Relaxed point defects in Lu2O2Te (Pnma)

Each is one defect in a periodic cell, named by the atoms that it adds and removes. Nearby atoms may have rearranged, and its site needn't be the most stable one. Unless it was free, the lattice is the bulk crystal's, which may come from another functional.

One interstitial Lu atom (Lu33O32Te16, charge +2, atomic moments summing to 0.7 μB), loosely relaxed in r2SCAN:
81
Lattice="0 7.9925 -7.5269 0 -7.9925 -7.5269 -12.7218 0 0" pbc="T T T"
O -0.06 -0.953 -14.124
Lu -11.48 1.001 -14.06
O -6.506 0.998 -14.105
Te -9.855 -0.997 -12.278
Lu -5.368 0.998 -12.251
O -0.263 1.002 -12.342
O -6.322 -1.003 -12.22
O -6.322 2.998 -12.22
Lu -1.071 -1.133 -12.074
Lu -1.069 3.136 -12.072
Lu -11.572 -2.997 -10.395
O -6.449 -2.993 -10.369
Lu -11.675 1 -10.406
O -6.442 0.998 -10.365
Te -2.898 1.001 -10.397
O -12.546 -4.988 -10.338
Lu -7.412 -4.994 -10.331
Te -2.9 -2.995 -10.337
O -12.549 -1.003 -10.32
Lu -7.423 -0.992 -10.315
O -12.548 3.005 -10.319
Lu -7.423 2.99 -10.315
Te -2.901 4.996 -10.336
Lu -1.046 -4.825 -8.61
Lu -1.045 6.825 -8.612
Lu -5.35 -6.995 -8.455
O -6.235 -4.991 -8.491
Te -9.238 -2.999 -8.472
Lu -5.332 -2.977 -8.45
O -0.006 -2.955 -8.465
O -6.235 -0.988 -8.495
Lu -1.018 -0.974 -8.476
Te -9.271 0.999 -8.515
O -0.052 1.001 -8.456
O -6.235 2.985 -8.495
Lu -1.018 2.975 -8.476
Te -9.237 4.999 -8.469
Lu -5.333 4.973 -8.451
O -0.006 4.956 -8.465
Lu -5.298 0.998 -8.434
O -0.175 -6.993 -8.35
Lu -1.671 -6.993 -6.63
Lu -7.423 -4.985 -6.63
O -0.058 -5.037 -6.596
Te -3.53 -4.844 -6.562
Lu -11.667 -3.004 -6.555
O -6.493 -2.99 -6.572
O -12.63 -0.996 -6.598
Lu -7.424 -0.991 -6.624
Te -3.447 -0.984 -6.571
Lu -11.645 1.001 -6.551
O -6.489 0.998 -6.571
O -12.631 2.998 -6.597
Lu -7.424 2.988 -6.623
Te -3.447 2.986 -6.571
Lu -11.668 5.005 -6.555
O -6.493 4.986 -6.572
Te -3.532 6.839 -6.565
Lu -7.423 6.981 -6.631
Te -9.856 -4.997 -4.747
Lu -5.348 -2.984 -4.725
O -0.088 -2.959 -4.71
Te -9.816 -1.002 -4.718
O -6.293 -0.994 -4.691
Lu -1.039 -0.98 -4.689
Lu -5.314 0.998 -4.736
O -0.121 1.001 -4.717
Te -9.816 3.001 -4.716
O -6.294 2.989 -4.69
Lu -1.04 2.983 -4.687
Lu -5.348 4.979 -4.725
O -0.09 4.96 -4.71
Lu -11.571 -2.994 -2.867
O -6.449 -3.003 -2.843
O -12.545 -1.003 -2.812
Lu -7.413 -1.002 -2.805
Lu -11.676 1.001 -2.842
O -6.438 0.998 -2.843
Te -2.881 1.001 -2.741
O -6.236 -1.006 -0.965
Te -9.258 0.999 -0.991

O in place of one Lu atom (Lu31O33Te16, charge +1), loosely relaxed in r2SCAN:
80
Lattice="0 7.9925 -7.5269 0 -7.9925 -7.5269 -12.7218 0 0" pbc="T T T"
Te -3.526 -0.975 -14.112
O -9.365 0.086 -14.026
Lu -1.037 -1.056 -12.303
Lu -5.276 1.001 -12.273
Lu -1.092 2.882 -12.26
O -6.32 -0.981 -12.231
O -0.315 0.918 -12.173
O -6.242 3.001 -12.195
Te -9.414 0.649 -12.068
Lu -11.827 -3.152 -10.35
Te -2.919 -3.059 -10.396
O -6.428 -2.957 -10.379
O -12.589 -1.132 -10.37
Lu -11.926 0.908 -10.415
Lu -7.38 -4.951 -10.35
Lu -7.313 -0.933 -10.321
Te -2.949 0.914 -10.314
O -6.337 1.024 -10.332
O -12.626 2.937 -10.349
Lu -7.329 3.001 -10.316
Lu -11.809 4.927 -10.317
Te -2.919 4.938 -10.335
Te -9.347 -3.04 -8.622
Te -9.328 0.993 -8.648
Lu -5.289 -6.971 -8.47
O -6.208 -4.959 -8.531
O -0.188 -3.072 -8.501
Lu -5.242 -2.973 -8.468
Lu -1.143 -1.103 -8.548
O -6.208 -0.978 -8.489
O -0.209 0.899 -8.461
Lu -1.166 2.903 -8.538
O -6.237 3.024 -8.474
O -0.171 4.851 -8.467
Lu -1.115 -5.16 -8.418
Lu -5.261 1.036 -8.403
Lu -5.281 5.017 -8.413
Te -9.309 5.214 -8.435
Lu -1.054 6.958 -8.4
Te -9.648 -6.171 -7.94
O -6.457 -6.969 -6.611
Lu -7.257 -4.96 -6.617
Te -3.543 -5.016 -6.581
O -0.124 -4.914 -6.581
Lu -11.864 -3.091 -6.612
O -6.436 -2.963 -6.596
O -0.025 -1.07 -6.624
Lu -7.33 -0.993 -6.628
Te -3.496 -0.992 -6.574
Lu -11.82 0.914 -6.608
O -6.544 1.021 -6.572
O -0.049 2.865 -6.627
Lu -7.415 3.042 -6.625
Te -3.522 2.995 -6.571
Lu -11.796 4.848 -6.624
O -6.515 5.011 -6.572
O -0.004 6.718 -6.589
Lu -7.387 7.048 -6.641
Lu -5.312 5.02 -4.753
Te -9.553 -3.944 -4.748
Lu -5.25 -2.992 -4.737
O -0.148 -3.019 -4.69
Te -9.746 -0.991 -4.735
O -6.273 -1.001 -4.696
O -0.126 0.908 -4.7
Lu -5.357 1.029 -4.728
Te -9.829 2.884 -4.745
Lu -1.113 2.897 -4.663
O -6.309 3.028 -4.7
O -0.102 4.844 -4.716
Lu -1.102 -1.069 -4.637
Te -2.985 0.921 -2.885
O -6.382 -2.99 -2.834
O -12.62 -1.075 -2.779
Lu -7.342 -1.043 -2.819
O -6.543 1.009 -2.84
O -12.693 2.892 -2.792
Lu -11.795 0.934 -2.73
O -6.256 -0.966 -0.975
O -0.265 0.908 -1.022

O in place of one Lu atom (Lu31O33Te16, charge -1), loosely relaxed in r2SCAN:
80
Lattice="0 7.9925 -7.5269 0 -7.9925 -7.5269 -12.7218 0 0" pbc="T T T"
Te -3.502 -1.009 -14.074
O -6.53 0.987 -14.092
Lu -11.801 1.018 -14.042
O -9.997 1.01 -12.7
O -0.397 1.017 -12.436
Te -9.804 -1.039 -12.168
O -6.338 -1.011 -12.187
Lu -5.362 0.986 -12.234
O -6.349 2.98 -12.189
Lu -1.07 -0.931 -12.129
Lu -1.077 2.966 -12.129
Te -2.98 1.013 -10.357
O -12.63 -4.982 -10.309
Lu -7.381 -5.005 -10.29
O -6.423 -3.006 -10.325
Te -2.946 -3.025 -10.346
Lu -11.784 -2.933 -10.322
O -0.018 -1.081 -10.313
O -6.458 0.99 -10.324
O -0.027 3.107 -10.31
Lu -11.79 4.957 -10.313
O -6.412 4.975 -10.321
Lu -7.38 -1.011 -10.242
Lu -7.384 2.992 -10.238
O -0.159 -6.973 -8.461
O -6.216 -5.01 -8.465
Lu -1.112 -4.972 -8.475
Te -9.277 -3.004 -8.479
O -6.173 -1.013 -8.457
Lu -1.108 -0.949 -8.531
O -6.181 2.989 -8.452
Lu -1.115 2.982 -8.527
O -6.204 6.98 -8.459
Lu -5.277 -7.005 -8.402
Lu -5.266 -3.021 -8.401
O -0.159 -3.008 -8.423
Te -9.291 0.987 -8.412
Lu -5.263 0.99 -8.403
Te -9.277 4.992 -8.445
Lu -5.259 4.987 -8.395
O -0.158 5.039 -8.417
O -0.466 1.017 -8.198
Lu -11.789 1.022 -6.697
O -12.675 -4.965 -6.613
Lu -7.413 -4.997 -6.629
Lu -11.76 -2.999 -6.588
O -6.494 -3.014 -6.558
O -12.628 -1.01 -6.599
Lu -7.385 -0.997 -6.63
O -12.644 3.045 -6.602
Lu -7.402 2.971 -6.62
Lu -11.749 5.025 -6.58
O -6.493 4.983 -6.553
O -12.666 6.996 -6.613
Lu -7.406 6.966 -6.623
Te -3.508 -5.001 -6.55
Te -3.473 -1.017 -6.527
O -6.454 0.988 -6.538
Te -3.479 3.008 -6.526
Te -9.807 -4.829 -4.65
Lu -5.336 -3.015 -4.71
O -0.149 -2.968 -4.726
Te -9.708 -1.502 -4.684
O -6.299 -1.007 -4.661
Lu -1.022 -0.984 -4.686
Lu -5.301 0.984 -4.705
O -0.03 1.013 -4.729
O -6.299 2.975 -4.662
Lu -1.026 3.015 -4.687
Te -9.767 3.319 -4.681
Lu -5.335 4.977 -4.706
O -0.146 4.997 -4.727
Te -2.948 -2.944 -2.811
O -12.611 -0.975 -2.786
Lu -11.753 1.025 -2.779
O -6.403 0.983 -2.805
Te -2.893 1.003 -2.822
Lu -7.366 -1.023 -2.749
Te -9.291 0.976 -1.044
Lu -1.101 -0.985 -0.95

O in place of one Lu atom (Lu31O33Te16, charge -3), loosely relaxed in r2SCAN:
80
Lattice="0 7.9925 -7.5269 0 -7.9925 -7.5269 -12.7218 0 0" pbc="T T T"
O -6.433 0.853 -14.035
Te -3.482 -1.203 -13.866
O -12.719 -2.837 -12.208
O -6.271 -1.157 -12.159
Te -9.739 -0.902 -12.192
Lu -0.936 -0.795 -12.247
Lu -5.274 0.844 -12.202
O -6.232 2.855 -12.17
O -0.195 1.162 -12.128
Lu -11.602 1.165 -10.488
Lu -11.54 -2.805 -10.371
O -12.455 -4.796 -10.3
O -6.388 -3.167 -10.321
Te -2.84 -2.921 -10.266
Lu -7.39 -1.162 -10.3
O -12.501 -0.838 -10.326
O -6.419 0.853 -10.325
Lu -7.365 2.884 -10.296
O -12.523 3.16 -10.325
O -6.372 4.869 -10.317
Te -2.906 1.111 -10.229
O -6.14 -5.152 -8.452
O -12.656 -2.768 -8.477
O -6.201 -1.151 -8.46
Lu -0.944 -0.829 -8.514
Te -9.211 0.915 -8.462
O -12.706 1.168 -8.454
Lu -0.957 3.146 -8.506
O -0.024 5.118 -8.485
Lu -0.941 -4.815 -8.434
Te -9.178 -3.1 -8.436
Lu -5.253 -3.145 -8.398
Lu -5.294 0.848 -8.417
O -6.16 2.876 -8.447
Te -9.194 4.924 -8.439
Lu -5.249 4.877 -8.39
O -6.165 6.852 -8.435
Lu -7.381 -5.163 -6.598
O 0.001 -4.642 -6.592
Lu -7.424 -1.166 -6.618
Te -3.42 -1.13 -6.58
O -12.588 -0.819 -6.595
O -6.514 0.853 -6.58
Lu -11.602 1.165 -6.551
Lu -7.401 2.881 -6.602
O -12.571 3.169 -6.598
Lu -11.659 5.231 -6.589
Lu -7.389 6.876 -6.579
O -0.06 7.008 -6.617
Te -3.435 -5.116 -6.522
O -6.457 -3.149 -6.543
Lu -11.618 -2.854 -6.543
O -6.447 4.859 -6.527
Te -3.365 2.813 -6.433
Lu -5.374 0.822 -4.758
Lu -0.946 -4.882 -4.73
Lu -5.287 -3.135 -4.706
O -0.046 -2.813 -4.678
O -6.309 -1.164 -4.681
Te -9.761 -0.881 -4.686
Lu -0.948 -0.85 -4.673
O -0.01 1.16 -4.699
O -6.278 2.829 -4.674
Te -9.734 3.086 -4.698
Lu -5.286 4.843 -4.68
Te -9.723 -4.851 -4.65
Lu -0.858 3.197 -4.635
Te -2.889 1.16 -3.254
Te -2.882 -2.881 -2.801
Lu -11.621 -2.842 -2.832
O -12.582 -0.863 -2.78
O -6.3 0.825 -2.802
Lu -7.37 -1.109 -2.729
Lu -11.654 1.132 -2.737
Lu -7.345 2.801 -2.736
O -3.101 0.333 -1.432
O -0.326 1.183 -1.148
Te -9.175 0.904 -0.951
Lu -1.105 -0.77 -0.914
Lu -5.16 0.823 -0.83

O in place of one Lu atom (Lu31O33Te16, charge -5), loosely relaxed in r2SCAN:
80
Lattice="0 7.9925 -7.5269 0 -7.9925 -7.5269 -12.7218 0 0" pbc="T T T"
Lu -7.403 -0.998 -14.091
O -12.476 -1.047 -14.01
O -6.455 1.001 -14.036
Lu -11.681 0.994 -13.923
Lu -5.308 -2.991 -12.218
Te -9.741 -1.034 -12.208
O -6.272 -0.993 -12.157
Lu -5.283 1.002 -12.214
O -6.271 2.999 -12.157
Lu -0.947 -0.893 -12.12
O -0.067 0.992 -12.144
Lu -0.946 2.877 -12.126
Lu -7.355 -5.013 -10.266
Lu -11.733 -3.022 -10.284
O -6.43 -2.996 -10.319
Te -2.94 -3.04 -10.29
O -12.706 -1.172 -10.258
Lu -7.418 -0.991 -10.285
O -6.433 1.003 -10.33
Te -2.917 1 -10.325
Lu -7.416 2.997 -10.284
O -12.711 3.161 -10.261
Lu -11.736 5.009 -10.284
O -6.43 5.002 -10.321
Te -2.936 5.04 -10.294
Te -9.086 -6.99 -8.458
Te -9.23 -2.997 -8.456
O -6.2 -0.991 -8.454
Lu -1.019 -1.027 -8.468
O -6.2 2.996 -8.453
Lu -1.022 3.019 -8.468
Te -9.222 5 -8.464
O -6.176 -4.991 -8.442
Lu -5.281 -2.994 -8.373
Te -9.269 0.995 -8.42
Lu -5.28 1.002 -8.422
Lu -5.283 5 -8.374
O -6.18 6.996 -8.442
Lu -5.24 -6.991 -8.348
Lu -0.92 -5.292 -8.293
O -0.045 -3.083 -8.346
O -0.048 5.073 -8.347
O -0.426 0.996 -8.165
O -1.357 -6.996 -7.072
Lu -7.399 -4.99 -6.566
O -12.602 -1.038 -6.552
Lu -7.406 -0.957 -6.599
Lu -11.753 0.998 -6.623
O -12.606 3.03 -6.55
Lu -7.407 2.961 -6.598
O -12.47 -4.957 -6.482
Te -3.511 -4.867 -6.484
Lu -11.63 -3 -6.495
O -6.515 -2.973 -6.521
Te -3.458 -0.988 -6.532
O -6.418 1.002 -6.526
Te -3.46 2.991 -6.536
Lu -11.631 4.99 -6.498
O -6.516 4.978 -6.519
Te -3.514 6.87 -6.488
Te -9.743 -4.96 -4.677
Lu -5.308 -2.996 -4.693
O -0.112 -2.98 -4.685
Te -9.759 -1.016 -4.677
Lu -5.252 1.003 -4.697
O -0.134 0.995 -4.746
Te -9.762 3.003 -4.662
O -0.111 4.968 -4.684
O -6.263 -0.976 -4.648
Lu -1.019 -1.02 -4.627
O -6.263 2.981 -4.647
Lu -1.021 3.008 -4.622
Lu -11.515 0.993 -2.973
O -12.588 -0.955 -2.796
O -6.321 1.003 -2.793
Te -2.867 0.99 -2.791
O -12.586 2.943 -2.793
Lu -7.356 -0.974 -2.741
O -12.206 0.994 -1.035
Lu -0.922 -0.709 -0.769

O in place of one Lu atom (Lu31O33Te16, charge -2, atomic moments summing to 0.7 μB), loosely relaxed in r2SCAN:
80
Lattice="0 7.9925 -7.5269 0 -7.9925 -7.5269 -12.7218 0 0" pbc="T T T"
Te -3.494 -0.901 -14.071
Lu -7.558 -0.778 -14.137
Lu -11.578 0.84 -14.002
O -9.586 -0.158 -13.291
O -0.215 0.855 -12.405
Lu -5.391 -2.805 -12.252
O -6.394 -0.801 -12.194
Lu -5.358 1.152 -12.24
Te -9.653 -1.818 -12.134
Lu -1.008 -1.058 -12.129
Lu -0.974 2.785 -12.136
Te -2.967 0.924 -10.365
Lu -7.383 -4.837 -10.29
Lu -11.837 -3.116 -10.284
Te -2.98 -3.102 -10.343
O -6.444 -2.816 -10.32
O -0.008 -1.237 -10.287
O -6.451 1.173 -10.331
O -12.716 2.994 -10.293
Lu -7.431 3.157 -10.293
Lu -11.743 4.839 -10.332
Te -2.968 4.967 -10.306
Lu -7.412 -0.822 -10.239
Te -9.248 -6.792 -8.64
O -6.224 -4.834 -8.458
Te -9.293 -2.875 -8.479
Lu -1.114 -1.09 -8.505
O -6.21 -0.837 -8.456
Te -9.294 1.088 -8.49
Lu -1.105 2.844 -8.525
O -6.236 3.167 -8.468
Te -9.304 5.142 -8.459
Lu -5.309 -6.843 -8.39
Lu -1.049 -5.17 -8.398
O -0.164 -3.168 -8.379
Lu -5.293 -2.85 -8.398
Lu -5.295 1.173 -8.417
O -0.128 4.892 -8.4
Lu -5.348 5.187 -8.397
Lu -1.028 6.876 -8.414
O -0.453 0.873 -8.203
O -6.534 -6.819 -6.554
O -12.577 -5.12 -6.586
Lu -7.437 -4.821 -6.6
O -12.683 -1.16 -6.579
Lu -7.424 -0.807 -6.612
Lu -11.811 0.866 -6.641
O -12.699 2.879 -6.573
Lu -7.439 3.15 -6.631
Lu -11.743 4.814 -6.55
O -6.553 5.172 -6.562
O -12.547 6.829 -6.557
Te -3.473 -4.9 -6.525
Lu -11.722 -3.12 -6.539
O -6.521 -2.83 -6.546
Te -3.507 -0.901 -6.519
O -6.477 1.168 -6.546
Te -3.511 3.112 -6.542
Te -9.789 -4.911 -4.696
O -6.308 -4.83 -4.664
O -0.138 -3.098 -4.708
Lu -5.352 -2.827 -4.696
Lu -1.075 -1.137 -4.658
Te -9.814 -0.98 -4.705
O -6.315 -0.814 -4.667
O -0.158 0.872 -4.715
Lu -5.308 1.176 -4.717
Te -9.803 2.882 -4.682
Lu -1.102 2.868 -4.658
O -6.328 3.175 -4.679
O -0.17 4.829 -4.702
O -6.481 -2.816 -2.813
O -12.638 -1.117 -2.771
Lu -7.415 -0.805 -2.772
Lu -11.741 0.87 -2.822
Te -2.915 0.917 -2.763
O -6.387 1.179 -2.819
O -12.673 2.841 -2.763
O -6.276 -0.817 -0.932
O -0.037 0.845 -0.863

O in place of one Lu atom (Lu31O33Te16, charge -4, atomic moments summing to 0.7 μB), loosely relaxed in r2SCAN:
80
Lattice="0 7.9925 -7.5269 0 -7.9925 -7.5269 -12.7218 0 0" pbc="T T T"
O -6.421 0.851 -14.054
Te -3.497 -1.239 -13.749
O -0.038 -2.861 -12.214
O -6.308 -1.153 -12.157
Te -9.752 -0.912 -12.201
Lu -0.948 -0.8 -12.245
Lu -5.28 0.838 -12.21
O -6.243 2.851 -12.179
O -0.209 1.169 -12.128
Lu -11.603 1.166 -10.505
Lu -11.568 -2.83 -10.388
O -12.495 -4.807 -10.325
O -6.392 -3.159 -10.311
Te -2.849 -2.912 -10.251
Lu -7.389 -1.155 -10.283
O -12.498 -0.843 -10.335
O -6.418 0.858 -10.323
Lu -7.36 2.891 -10.301
O -12.515 3.165 -10.343
O -6.361 4.867 -10.326
Te -2.906 1.101 -10.244
O -0.225 -6.808 -8.624
O -6.12 -5.143 -8.452
Lu -0.981 -4.854 -8.46
O -12.68 -2.78 -8.492
O -6.187 -1.14 -8.455
Lu -0.957 -0.833 -8.53
Te -9.212 0.922 -8.452
O -12.712 1.166 -8.476
O -6.185 2.883 -8.454
Lu -0.974 3.147 -8.531
O -0.03 5.114 -8.497
Te -9.192 -3.112 -8.431
Lu -5.242 -3.142 -8.396
Lu -5.283 0.87 -8.41
Te -9.202 4.947 -8.435
Lu -5.218 4.872 -8.387
O -6.138 6.848 -8.436
Lu -7.368 -5.168 -6.615
O -0.049 -4.624 -6.598
Lu -11.656 -2.847 -6.553
Lu -7.39 -1.151 -6.604
Te -3.412 -1.108 -6.589
O -12.617 -0.813 -6.6
O -6.488 0.863 -6.566
Lu -11.625 1.163 -6.564
Lu -7.385 2.88 -6.595
Te -3.406 2.931 -6.605
O -12.602 3.154 -6.614
Lu -11.687 5.21 -6.588
Lu -7.379 6.881 -6.595
O -0.067 6.991 -6.607
Te -3.452 -5.103 -6.505
O -6.456 -3.144 -6.547
O -6.454 4.862 -6.53
Lu -5.292 0.846 -4.752
Te -9.725 -4.859 -4.666
Lu -0.974 -4.868 -4.726
Lu -5.277 -3.145 -4.714
O -0.059 -2.795 -4.681
O -6.258 -1.153 -4.683
Te -9.746 -0.891 -4.704
O -0.011 1.16 -4.71
O -6.254 2.833 -4.672
Te -9.734 3.082 -4.697
Lu -0.942 3.161 -4.661
Lu -5.294 4.851 -4.675
Lu -0.989 -0.821 -4.648
Te -2.857 1.283 -3.19
Te -2.869 -2.895 -2.846
Lu -11.621 -2.832 -2.843
O -12.562 -0.851 -2.792
O -6.274 0.827 -2.816
Lu -7.321 -1.099 -2.737
Lu -11.646 1.146 -2.747
Lu -7.31 2.789 -2.73
O -3.111 0.063 -1.054
Te -9.157 0.909 -0.977
Lu -1.093 -0.749 -0.924
Lu -5.084 0.806 -0.852

Te in place of one Lu atom (Lu31O32Te17, charge +1), loosely relaxed in r2SCAN:
80
Lattice="0 7.9925 -7.5269 0 -7.9925 -7.5269 -12.7218 0 0" pbc="T T T"
Te -3.466 -1.009 -14.101
O -12.654 -0.923 -14.123
Te -11.773 1.003 -14.061
O -6.498 1 -14.103
O -0.184 1.001 -12.363
Lu -5.33 1 -12.268
Te -9.839 -1.014 -12.228
O -6.304 -0.996 -12.224
Lu -1.121 -1.048 -12.155
O -6.303 2.997 -12.223
Lu -1.122 3.051 -12.152
Lu -11.656 -2.997 -10.383
O -6.419 -2.995 -10.365
Lu -11.647 1.001 -10.377
O -6.41 1 -10.362
Te -2.871 0.995 -10.357
O -12.588 -5.01 -10.312
Lu -7.383 -5.001 -10.323
Te -2.895 -2.99 -10.341
O -12.6 -0.987 -10.344
Lu -7.394 -0.997 -10.317
O -12.597 2.991 -10.343
Lu -7.393 2.998 -10.316
Te -2.896 5.002 -10.337
O -6.218 -4.994 -8.485
Lu -1.093 -4.948 -8.525
Te -9.261 -3 -8.486
O -6.219 -0.996 -8.483
Lu -1.035 -0.986 -8.483
Te -9.256 0.997 -8.495
O -0.045 1.003 -8.455
O -6.219 2.997 -8.482
Lu -1.036 2.991 -8.485
Te -9.261 4.999 -8.486
Lu -5.297 -6.992 -8.431
Lu -5.305 -2.996 -8.427
O -0.07 -3.002 -8.43
Lu -5.294 1.001 -8.428
Lu -5.305 4.996 -8.427
O -0.071 5.007 -8.431
O -0.095 -6.99 -8.325
O -12.654 -5.066 -6.595
Lu -7.429 -4.999 -6.631
Te -3.466 -4.98 -6.57
O -6.507 -2.996 -6.574
O -12.633 -0.995 -6.601
Lu -7.423 -0.997 -6.628
Te -3.45 -0.994 -6.572
Lu -11.652 1.003 -6.555
O -6.496 1 -6.575
O -12.637 2.999 -6.601
Lu -7.423 2.997 -6.627
Te -3.449 2.996 -6.572
O -6.507 4.996 -6.575
Lu -7.43 6.999 -6.631
Lu -11.651 -2.978 -6.549
Lu -11.653 4.98 -6.549
Te -9.838 -4.971 -4.698
Lu -5.332 -2.997 -4.744
O -0.143 -2.997 -4.734
Te -9.833 -1 -4.714
O -6.29 -0.996 -4.701
Lu -1.052 -0.983 -4.676
Lu -5.308 1 -4.748
O -0.116 1.002 -4.724
Te -9.833 3.005 -4.712
O -6.29 2.995 -4.702
Lu -1.053 2.988 -4.675
Lu -5.333 4.997 -4.744
O -0.143 4.999 -4.734
Lu -11.656 -2.992 -2.856
Lu -11.637 1.002 -2.874
O -6.418 -2.997 -2.838
O -12.588 -0.979 -2.785
Lu -7.386 -0.992 -2.796
O -6.387 0.999 -2.845
Te -2.859 0.994 -2.797
O -6.219 -0.998 -0.958
Lu -1.09 -1.039 -0.996
Te -9.227 1 -1.021

Te in place of one Lu atom (Lu31O32Te17, charge -1), loosely relaxed in r2SCAN:
80
Lattice="0 7.9925 -7.5269 0 -7.9925 -7.5269 -12.7218 0 0" pbc="T T T"
Te -3.48 -1.006 -14.089
O -6.511 0.938 -14.079
O -0.099 -2.987 -12.218
O -6.271 -1.06 -12.198
Te -9.783 -1.008 -12.194
Lu -0.999 -0.912 -12.247
Lu -5.322 0.942 -12.243
O -6.305 2.936 -12.198
O -0.28 1.072 -12.096
Lu -1.144 3.006 -12.097
Lu -11.67 1.03 -10.452
O -6.402 -3.06 -10.354
Lu -11.636 -2.962 -10.389
O -6.385 4.919 -10.35
O -12.604 -4.953 -10.345
Te -2.897 -2.964 -10.337
Lu -7.4 -1.073 -10.308
O -12.556 -0.981 -10.323
O -6.435 0.938 -10.345
Te -2.943 1.026 -10.272
Lu -7.381 2.935 -10.286
O -12.557 3.056 -10.302
Lu -1.136 -4.9 -8.552
O -0.064 -6.871 -8.475
O -6.214 -5.055 -8.482
Te -9.223 -3.014 -8.453
O -0.079 -2.961 -8.472
O -6.208 -1.061 -8.466
Lu -1.025 -0.95 -8.523
Te -9.244 0.966 -8.468
O -0.06 1.037 -8.464
O -6.213 2.941 -8.461
Lu -1.012 3.042 -8.49
Te -9.24 4.94 -8.481
O -0.05 5.032 -8.474
O -6.213 6.925 -8.472
Lu -5.288 -3.056 -8.416
Lu -5.308 0.936 -8.413
Lu -5.283 4.939 -8.4
Te -11.319 -6.212 -7.01
Te -3.526 -5.05 -6.556
Lu -7.391 -5.04 -6.617
O -6.48 -3.053 -6.552
Lu -11.737 -2.99 -6.565
Lu -7.41 -1.059 -6.615
O -12.65 -0.969 -6.607
Te -3.437 -1.038 -6.554
Lu -11.677 1.03 -6.581
Lu -7.411 2.936 -6.601
O -12.635 3.037 -6.603
Te -3.45 2.975 -6.559
Lu -7.412 6.923 -6.588
O -0.04 6.89 -6.59
O -0.272 -4.853 -6.532
O -6.488 0.94 -6.539
O -6.487 4.933 -6.545
Lu -11.682 5.069 -6.548
Te -9.798 -4.924 -4.68
Lu -5.291 -3.071 -4.731
O -0.135 -2.945 -4.684
O -6.258 -1.072 -4.685
Te -9.81 -0.987 -4.707
Lu -1.04 -0.966 -4.65
Lu -5.297 0.938 -4.723
O -0.125 1.036 -4.736
O -6.266 2.937 -4.679
Te -9.811 2.999 -4.705
Lu -1.039 3.051 -4.684
Lu -5.298 4.942 -4.721
Lu -11.659 1.061 -2.897
Te -2.896 -2.95 -2.781
Lu -11.668 -2.94 -2.846
Lu -7.356 -1.094 -2.799
O -12.573 -0.925 -2.779
O -6.398 0.926 -2.832
Te -2.885 1.022 -2.795
Lu -7.376 2.942 -2.791
Te -9.117 0.854 -1.081
Lu -0.999 -0.938 -0.903
Lu -5.295 0.933 -0.88

Te in place of one Lu atom (Lu31O32Te17, charge -3), loosely relaxed in r2SCAN:
80
Lattice="0 7.9925 -7.5269 0 -7.9925 -7.5269 -12.7218 0 0" pbc="T T T"
Te -3.478 -0.991 -14.116
Lu -11.687 0.957 -14.048
Te -9.807 -1.227 -12.558
O -0.306 0.962 -12.457
Lu -5.326 -2.933 -12.264
Lu -5.309 1.029 -12.287
Lu -1.017 -0.975 -12.159
O -6.308 -0.94 -12.247
Lu -1.019 2.899 -12.163
Lu -11.696 -2.991 -10.389
O -6.455 -2.932 -10.392
Lu -7.474 -0.908 -10.384
O -6.397 1.035 -10.372
Te -2.951 0.971 -10.377
Lu -7.45 2.991 -10.385
Lu -11.692 4.916 -10.391
Lu -7.419 -4.942 -10.33
Te -2.951 -3.049 -10.345
O -12.701 -1.148 -10.339
O -12.705 3.076 -10.343
Te -2.941 4.994 -10.336
Te -9.832 1.082 -10.191
Lu -1.076 -1.018 -8.561
Lu -1.07 2.944 -8.559
Lu -5.301 -6.961 -8.462
Lu -1.029 -5.034 -8.479
O -6.2 -4.947 -8.533
O -0.089 -3.06 -8.459
Te -9.247 -2.86 -8.535
Lu -5.331 -2.932 -8.476
O -6.288 -0.938 -8.508
O -6.282 3.005 -8.505
Te -9.241 4.898 -8.54
Lu -5.33 5.002 -8.464
O -0.077 4.979 -8.457
Lu -1.027 6.95 -8.479
Lu -5.304 1.031 -8.45
O -0.474 0.962 -8.209
Te -9.311 1.004 -7.527
Lu -7.388 -4.96 -6.672
Lu -7.412 7.025 -6.67
O -6.483 -6.961 -6.608
O -12.644 -5.011 -6.632
Te -3.472 -4.972 -6.59
Lu -11.717 -3.019 -6.584
O -6.464 -2.977 -6.582
O -0.019 -1.084 -6.576
Lu -7.362 -0.985 -6.572
Te -3.506 -0.997 -6.582
Lu -7.376 3.042 -6.578
Te -3.504 3.03 -6.584
O -0.006 3.003 -6.572
Lu -11.705 4.944 -6.575
O -6.481 5.041 -6.582
O -12.647 6.929 -6.63
Lu -11.969 0.958 -6.531
O -6.403 1.032 -6.539
Te -9.798 -4.804 -5.06
O -6.285 -4.98 -4.722
Lu -5.306 -2.989 -4.737
O -0.151 -3.028 -4.742
Lu -1.11 -1.092 -4.651
O -6.255 -0.977 -4.661
Lu -5.285 1.036 -4.71
O -0.272 0.96 -4.66
O -6.265 3.046 -4.664
Lu -1.108 3.015 -4.654
O -0.151 4.952 -4.739
Te -9.838 -1.045 -4.614
Te -9.839 3.004 -4.605
O -6.44 -2.984 -2.865
Lu -11.695 0.962 -2.871
O -6.436 1.035 -2.851
O -12.622 -1.043 -2.812
Lu -7.415 -0.982 -2.803
Te -2.914 0.973 -2.784
O -12.624 2.965 -2.811
O -6.206 -0.978 -1
Te -9.231 1.015 -1.005
O -0.057 0.957 -0.933
